Relaxed structures: P-3m1 MgBe2N2(10-11) on F-43m CdS(100)

4 cells of MgBe2N2(10-11) on 4 of CdS(100), with [1-210] along [001]; the film is strained by +3.6% and −0.2% in the plane and −0.7% along its normal. The learned potential PET-MAD placed the film on the substrate, for up to three pairs of terminations. DFT then relaxed up to 6 Å on each side of the interface, with the rest of the substrate held and the rest of the film rigid, and the same atoms of each slab alone.

The interface (56 Be, 32 Cd, 28 Mg, 56 N and 32 S atoms), relaxed in r2SCAN+rVV10:
204
Lattice="4.1451 4.1451 0 -8.2902 8.2902 0 0 0 51.2" pbc="T T F"
Cd 0.002 8.282 6.81
Cd -4.143 12.427 6.81
S -1.817 4.143 7.011
S 1.823 4.144 7.014
S -5.963 8.288 7.011
S -2.323 8.289 7.014
Cd -2.072 2.071 8.504
Cd -6.217 6.216 8.504
Cd -2.072 6.214 8.501
Cd -6.217 10.359 8.501
S 0.001 2.061 9.986
S -4.144 6.206 9.986
S 0 6.23 9.986
S -4.145 10.375 9.986
Cd 0 0 11.436
Cd -4.145 4.145 11.436
Cd 0 4.145 11.436
Cd -4.145 8.29 11.436
S -2.072 4.145 12.902
S 2.072 4.145 12.902
S -6.218 8.29 12.902
S -2.072 8.29 12.902
Cd -2.072 2.072 14.367
Cd 2.072 2.072 14.367
Cd -6.218 6.218 14.367
Cd -2.072 6.218 14.367
S 0 2.072 15.833
S -4.145 6.218 15.833
S 0 6.218 15.833
S -4.145 10.363 15.833
Cd 0 0 17.298
Cd -4.145 4.145 17.298
Cd 0 4.145 17.298
Cd -4.145 8.29 17.298
S -2.072 4.145 18.764
S 2.072 4.145 18.764
S -6.218 8.29 18.764
S -2.072 8.29 18.764
Cd -2.072 2.072 20.229
Cd 2.072 2.072 20.229
Cd -6.218 6.218 20.229
Cd -2.072 6.218 20.229
S 0 2.072 21.695
S -4.145 6.218 21.695
S 0 6.218 21.695
S -4.145 10.363 21.695
Cd 0 0 23.16
Cd -4.145 4.145 23.16
Cd 0 4.145 23.16
Cd -4.145 8.29 23.16
S -2.076 4.133 24.623
S 2.062 4.155 24.587
S -6.196 8.299 24.593
S -2.089 8.262 24.628
Cd -6.181 10.385 26.034
Cd -2.09 10.377 26.026
Cd -2.092 6.189 26.091
Cd 2.019 6.198 26.07
S 0.022 1.774 27.401
S -4.217 6.004 27.542
S -4.117 10.633 27.538
S -0.045 6.36 27.601
Cd -0.094 4.03 28.193
Cd -3.979 8.317 28.239
Be -4.456 5.559 29.836
Be 0.705 2.331 30.013
Be 2.772 4.483 30.057
Be -2.331 7.553 30.156
Mg -3.711 10.992 30.208
N 2.253 2.896 30.346
N 0.201 0.801 30.416
Mg -2.717 3.754 30.424
Mg -0.577 5.88 30.393
N -2.86 6.005 30.385
N -0.807 8.127 30.378
Mg -5.868 8.911 30.518
N -0.465 3.582 30.563
N -5.648 6.727 30.614
N -3.551 8.716 30.562
N 1.62 5.636 30.653
Be -1.933 9.309 31.144
Be -0.975 1.986 31.189
Be 1.109 4.071 31.181
Be -4.087 7.141 31.185
Be 0.452 0.542 32.091
Be 2.555 2.648 32.075
Be -2.617 5.751 32.078
Be -0.556 7.85 32.086
N -3.09 4.148 32.613
N -1.017 6.224 32.608
N -6.207 9.319 32.611
N -4.148 11.389 32.62
Mg -6.063 7.086 32.745
Mg -3.962 9.171 32.742
Mg -0.867 3.988 32.754
Mg 1.208 6.05 32.752
N -0.694 1.747 32.904
N 1.369 3.801 32.895
N -3.795 6.925 32.896
N -1.73 9.003 32.889
Be 0.922 2.193 33.425
Be 2.99 4.261 33.432
Be -4.25 5.316 33.427
Be -2.181 7.38 33.424
Be -2.852 3.893 34.327
Be -0.779 5.965 34.327
Be -5.961 9.074 34.327
Be -3.888 11.147 34.327
N -1.234 4.346 34.865
N 0.838 6.418 34.865
N -6.415 7.454 34.865
N -4.343 9.527 34.865
Mg -1.061 2.111 35.006
Mg 1.011 4.183 35.006
Mg -4.17 7.292 35.006
Mg -2.098 9.365 35.006
N 1.181 1.947 35.145
N 3.254 4.02 35.145
N -4 5.056 35.145
N -1.927 7.129 35.145
Be -2.383 5.508 35.684
Be -0.311 7.581 35.684
Be -7.565 8.617 35.684
Be -5.492 10.69 35.684
Be -0.978 4.091 36.584
Be 1.095 6.164 36.584
Be -6.159 7.2 36.584
Be -4.087 9.272 36.584
N -1.432 2.471 37.122
N 0.64 4.544 37.122
N -4.541 7.653 37.122
N -2.469 9.725 37.122
Mg 0.813 2.309 37.263
Mg 2.885 4.381 37.263
Mg -4.369 5.418 37.263
Mg -2.296 7.49 37.263
N -2.126 5.255 37.402
N -0.053 7.327 37.402
N -7.307 8.363 37.402
N -5.234 10.436 37.402
Be -2.582 3.634 37.941
Be -0.509 5.707 37.941
Be -5.69 8.815 37.941
Be -3.618 10.888 37.941
Be -1.176 2.217 38.841
Be 0.896 4.289 38.841
Be -4.285 7.398 38.841
Be -2.212 9.471 38.841
N 0.442 2.67 39.379
N 2.514 4.742 39.379
N -4.74 5.779 39.379
N -2.667 7.851 39.379
Mg -2.494 5.616 39.52
Mg -0.422 7.689 39.52
Mg -7.676 8.725 39.52
Mg -5.603 10.797 39.52
N -2.324 3.38 39.659
N -0.251 5.453 39.659
N -5.433 8.562 39.659
N -3.36 10.634 39.659
Be -0.707 3.832 40.198
Be 1.365 5.905 40.198
Be -5.889 6.941 40.198
Be -3.816 9.014 40.198
Be 0.697 2.421 41.087
Be 2.77 4.493 41.087
Be -4.484 5.53 41.087
Be -2.411 7.602 41.087
N 0.239 0.807 41.605
N 2.312 2.88 41.605
N -2.869 5.989 41.605
N -0.797 8.061 41.605
Mg -2.692 3.742 41.761
Mg -0.619 5.814 41.761
Mg -5.801 8.923 41.761
Mg -3.728 10.996 41.761
N -0.455 3.576 41.911
N 1.618 5.649 41.911
N -5.636 6.685 41.911
N -3.563 8.757 41.911
Be -0.917 1.965 42.445
Be 1.155 4.037 42.445
Be -4.026 7.146 42.445
Be -1.954 9.219 42.445
Be -2.578 5.697 43.311
Be -0.505 7.77 43.311
Be -7.759 8.806 43.311
Be -5.687 10.878 43.311
N -3.096 4.142 43.857
N -1.024 6.215 43.857
N -6.205 9.324 43.857
N -4.132 11.396 43.857
Mg -0.873 3.996 44.086
Mg 1.199 6.069 44.086
Mg -6.055 7.105 44.086
Mg -3.982 9.178 44.086
N -0.661 1.707 44.174
N 1.411 3.78 44.174
N -3.77 6.888 44.174
N -1.697 8.961 44.174
Be 0.929 2.189 44.449
Be 3.001 4.262 44.449
Be -4.253 5.298 44.449
Be -2.18 7.371 44.449

The strained slab of P-3m1 MgBe2N2(10-11) alone (56 Be, 28 Mg and 56 N atoms), relaxed in r2SCAN+rVV10:
140
Lattice="4.1451 4.1451 0 -8.2902 8.2902 0 0 0 28" pbc="T T F"
Be 0.677 2.427 6.8
Be 2.749 4.499 6.8
Be -4.504 5.535 6.8
Be -2.432 7.608 6.8
N 0.195 0.836 7.07
N 2.268 2.909 7.07
N -2.914 6.017 7.07
N -0.841 8.09 7.07
Mg -2.695 3.726 7.171
Mg -0.623 5.799 7.171
Mg -5.804 8.908 7.171
Mg -3.732 10.98 7.171
N -0.477 3.58 7.388
N 1.596 5.653 7.388
N -5.658 6.689 7.388
N -3.586 8.762 7.388
Be -0.992 2.023 7.937
Be 1.081 4.095 7.937
Be -4.101 7.204 7.937
Be -2.028 9.277 7.937
Be 0.457 0.575 8.813
Be 2.53 2.647 8.813
Be -2.652 5.756 8.812
Be -0.579 7.828 8.813
N -3.112 4.142 9.339
N -1.04 6.215 9.339
N -6.221 9.323 9.339
N -4.148 11.396 9.339
Mg -0.876 3.978 9.496
Mg 1.196 6.051 9.496
Mg -6.058 7.087 9.496
Mg -3.985 9.16 9.496
N -0.696 1.729 9.639
N 1.377 3.801 9.639
N -3.805 6.91 9.639
N -1.732 8.983 9.639
Be 0.917 2.189 10.168
Be 2.99 4.262 10.168
Be -4.264 5.298 10.168
Be -2.191 7.371 10.168
Be -2.861 3.887 11.064
Be -0.789 5.96 11.064
Be -5.97 9.068 11.064
Be -3.897 11.141 11.064
N -1.243 4.34 11.602
N 0.829 6.412 11.602
N -6.425 7.449 11.602
N -4.352 9.521 11.602
Mg -1.07 2.105 11.743
Mg 1.002 4.177 11.743
Mg -4.179 7.286 11.743
Mg -2.107 9.359 11.743
N 1.172 1.942 11.882
N 3.245 4.014 11.882
N -4.009 5.05 11.882
N -1.936 7.123 11.882
Be -2.392 5.502 12.421
Be -0.32 7.575 12.421
Be -7.574 8.611 12.421
Be -5.501 10.684 12.421
Be -0.987 4.085 13.321
Be 1.086 6.158 13.321
Be -6.168 7.194 13.321
Be -4.096 9.267 13.321
N -1.441 2.466 13.859
N 0.631 4.538 13.859
N -4.55 7.647 13.859
N -2.478 9.72 13.859
Mg 0.804 2.303 14
Mg 2.876 4.376 14
Mg -4.378 5.412 14
Mg -2.305 7.484 14
N -2.135 5.249 14.139
N -0.062 7.321 14.139
N -7.316 8.357 14.139
N -5.243 10.43 14.139
Be -2.591 3.628 14.678
Be -0.518 5.701 14.678
Be -5.699 8.809 14.678
Be -3.627 10.882 14.678
Be -1.185 2.211 15.578
Be 0.887 4.284 15.578
Be -4.294 7.392 15.578
Be -2.221 9.465 15.578
N 0.433 2.664 16.116
N 2.505 4.737 16.116
N -4.749 5.773 16.116
N -2.676 7.845 16.116
Mg -2.503 5.61 16.258
Mg -0.431 7.683 16.258
Mg -7.685 8.719 16.258
Mg -5.612 10.792 16.258
N -2.333 3.374 16.396
N -0.26 5.447 16.396
N -5.442 8.556 16.396
N -3.369 10.628 16.396
Be -0.716 3.826 16.935
Be 1.356 5.899 16.935
Be -5.898 6.935 16.935
Be -3.825 9.008 16.935
Be 0.689 2.415 17.824
Be 2.761 4.488 17.824
Be -4.493 5.524 17.824
Be -2.42 7.596 17.824
N 0.23 0.802 18.342
N 2.303 2.874 18.342
N -2.878 5.983 18.342
N -0.806 8.056 18.342
Mg -2.701 3.736 18.498
Mg -0.628 5.809 18.498
Mg -5.81 8.918 18.498
Mg -3.737 10.99 18.498
N -0.464 3.57 18.648
N 1.609 5.643 18.648
N -5.645 6.679 18.648
N -3.572 8.752 18.648
Be -0.926 1.959 19.182
Be 1.146 4.031 19.182
Be -4.035 7.14 19.182
Be -1.963 9.213 19.182
Be -2.587 5.691 20.048
Be -0.514 7.764 20.048
Be -7.768 8.8 20.048
Be -5.696 10.873 20.048
N -3.105 4.136 20.594
N -1.033 6.209 20.594
N -6.214 9.318 20.594
N -4.141 11.39 20.594
Mg -0.882 3.991 20.823
Mg 1.19 6.063 20.823
Mg -6.064 7.099 20.823
Mg -3.991 9.172 20.823
N -0.67 1.701 20.911
N 1.403 3.774 20.911
N -3.779 6.883 20.911
N -1.706 8.955 20.911
Be 0.92 2.184 21.186
Be 2.992 4.256 21.186
Be -4.262 5.293 21.186
Be -2.189 7.365 21.186

The interface (56 Be, 32 Cd, 28 Mg, 56 N and 32 S atoms), relaxed in r2SCAN+rVV10:
204
Lattice="4.1451 4.1451 0 -8.2902 8.2902 0 0 0 53.76" pbc="T T F"
S 1.972 4.136 6.707
S -2.173 8.281 6.707
Cd 2.097 2.537 8.466
Cd 2.101 5.748 8.454
Cd -2.048 6.682 8.466
Cd -2.044 9.894 8.454
S 0.008 2.068 9.869
S -4.137 6.213 9.869
S 0.016 6.221 9.866
S -4.129 10.366 9.866
Cd -4.126 4.144 11.343
Cd -0.021 4.146 11.337
Cd -8.271 8.289 11.343
Cd -4.167 8.291 11.337
S -2.072 4.145 12.796
S 2.072 4.145 12.796
S -6.218 8.29 12.796
S -2.072 8.29 12.796
Cd -2.072 2.072 14.261
Cd 2.072 2.072 14.261
Cd -6.218 6.218 14.261
Cd -2.072 6.218 14.261
S 0 2.072 15.727
S -4.145 6.218 15.727
S 0 6.218 15.727
S -4.145 10.363 15.727
Cd 0 0 17.192
Cd -4.145 4.145 17.192
Cd 0 4.145 17.192
Cd -4.145 8.29 17.192
S -2.072 4.145 18.658
S 2.072 4.145 18.658
S -6.218 8.29 18.658
S -2.072 8.29 18.658
Cd -2.072 2.072 20.123
Cd 2.072 2.072 20.123
Cd -6.218 6.218 20.123
Cd -2.072 6.218 20.123
S 0 2.072 21.589
S -4.145 6.218 21.589
S 0 6.218 21.589
S -4.145 10.363 21.589
Cd 0 0 23.054
Cd -4.145 4.145 23.054
Cd 0 4.145 23.054
Cd -4.145 8.29 23.054
S -2.072 4.145 24.52
S 2.072 4.145 24.52
S -6.218 8.29 24.52
S -2.072 8.29 24.52
Cd -2.087 6.225 25.945
Cd 2.039 6.198 25.974
Cd -2.121 10.346 25.974
Cd -6.199 10.377 25.961
S -0.003 2.171 27.392
S -4.158 6.244 27.447
S -0.045 6.284 27.453
S -4.161 10.442 27.497
Cd -0.429 4.262 28.845
Cd -4.572 8.338 28.807
Cd -7.916 8.472 28.848
Cd -3.731 4.256 28.877
S -2.072 3.512 30.44
S -6.224 8.228 30.541
Be -0.969 1.036 32.71
Be 1.105 3.108 32.703
Be -4.065 6.212 32.708
Be -1.999 8.287 32.694
N 2.705 3.581 32.941
Mg -2.232 4.39 32.929
N 0.603 1.536 32.996
N -4.558 4.624 32.957
N -2.474 6.697 32.953
Mg -7.423 7.498 32.981
Mg -5.38 9.566 32.965
Mg -0.178 6.478 33.061
N -2.118 2.173 33.321
N -0.033 4.263 33.291
N -5.204 7.353 33.325
N -3.151 9.437 33.27
Be -0.554 2.694 33.842
Be 1.512 4.774 33.846
Be -5.735 5.806 33.835
Be -3.665 7.885 33.838
Be 0.895 1.248 34.696
Be 2.973 3.313 34.69
Be -4.277 4.361 34.696
Be -2.215 6.424 34.694
N -2.681 4.826 35.234
N -0.605 6.894 35.232
N -7.861 7.928 35.232
N -5.788 10.002 35.232
Mg -2.515 2.596 35.382
Mg -0.454 4.658 35.379
Mg -5.631 7.774 35.378
Mg -3.561 9.847 35.372
N -0.266 2.414 35.549
N 1.812 4.474 35.537
N -5.445 5.513 35.536
N -3.365 7.592 35.536
Be -0.721 0.792 36.054
Be 1.353 2.866 36.056
Be -3.827 5.976 36.054
Be -1.756 8.049 36.053
Be -2.427 4.566 36.956
Be -0.355 6.639 36.956
Be -7.609 7.675 36.956
Be -5.536 9.747 36.956
N -2.882 2.946 37.494
N -0.809 5.019 37.494
N -5.991 8.128 37.494
N -3.918 10.2 37.494
Mg -0.637 2.784 37.635
Mg 1.436 4.856 37.635
Mg -5.818 5.893 37.635
Mg -3.746 7.965 37.635
N -0.466 0.548 37.774
N 1.606 2.621 37.774
N -3.575 5.73 37.774
N -1.503 7.802 37.774
Be -4.031 4.109 38.312
Be -1.959 6.181 38.312
Be -7.14 9.29 38.312
Be -5.068 11.363 38.312
Be -2.626 2.692 39.213
Be -0.553 4.764 39.213
Be -5.735 7.873 39.213
Be -3.662 9.946 39.213
N -1.008 3.145 39.751
N 1.065 5.217 39.751
N -6.189 6.253 39.751
N -4.117 8.326 39.751
Mg -0.835 0.91 39.892
Mg 1.237 2.982 39.892
Mg -3.944 6.091 39.892
Mg -1.871 8.164 39.892
N -3.774 3.855 40.031
N -1.701 5.928 40.031
N -6.882 9.037 40.031
N -4.81 11.109 40.031
Be -2.157 4.307 40.569
Be -0.084 6.38 40.569
Be -7.338 7.416 40.569
Be -5.266 9.489 40.569
Be -0.752 2.89 41.47
Be 1.321 4.963 41.47
Be -5.933 5.999 41.47
Be -3.86 8.072 41.47
N -1.206 1.27 42.008
N 0.866 3.343 42.008
N -4.315 6.452 42.008
N -2.242 8.524 42.008
Mg 1.039 1.108 42.149
Mg 3.112 3.181 42.149
Mg -4.142 4.217 42.149
Mg -2.07 6.29 42.149
N -1.899 4.054 42.288
N 0.173 6.126 42.288
N -7.081 7.162 42.288
N -5.008 9.235 42.288
Be -2.355 2.433 42.827
Be -0.283 4.506 42.827
Be -5.464 7.614 42.827
Be -3.392 9.687 42.827
Be -0.95 1.022 43.716
Be 1.122 3.094 43.716
Be -4.059 6.203 43.716
Be -1.987 8.276 43.716
N 0.664 1.481 44.233
N 2.736 3.553 44.233
N -4.517 4.59 44.233
N -2.445 6.662 44.233
Mg -2.267 4.415 44.39
Mg -0.195 6.488 44.39
Mg -7.449 7.524 44.39
Mg -5.376 9.597 44.39
N -2.103 2.177 44.539
N -0.03 4.249 44.539
N -5.211 7.358 44.539
N -3.139 9.431 44.539
Be -0.493 2.638 45.073
Be 1.58 4.711 45.073
Be -5.674 5.747 45.073
Be -3.602 7.819 45.073
Be 0.956 1.189 45.94
Be 3.028 3.262 45.94
Be -4.226 4.298 45.94
Be -2.153 6.37 45.94
N -2.672 4.816 46.486
N -0.599 6.888 46.486
N -7.853 7.925 46.486
N -5.78 9.997 46.486
Mg -2.521 2.597 46.715
Mg -0.449 4.67 46.715
Mg -5.63 7.779 46.715
Mg -3.558 9.851 46.715
N -0.236 2.38 46.803
N 1.836 4.453 46.803
N -5.418 5.489 46.803
N -3.345 7.562 46.803
Be -0.719 0.79 47.078
Be 1.353 2.863 47.078
Be -3.828 5.972 47.078
Be -1.756 8.044 47.078
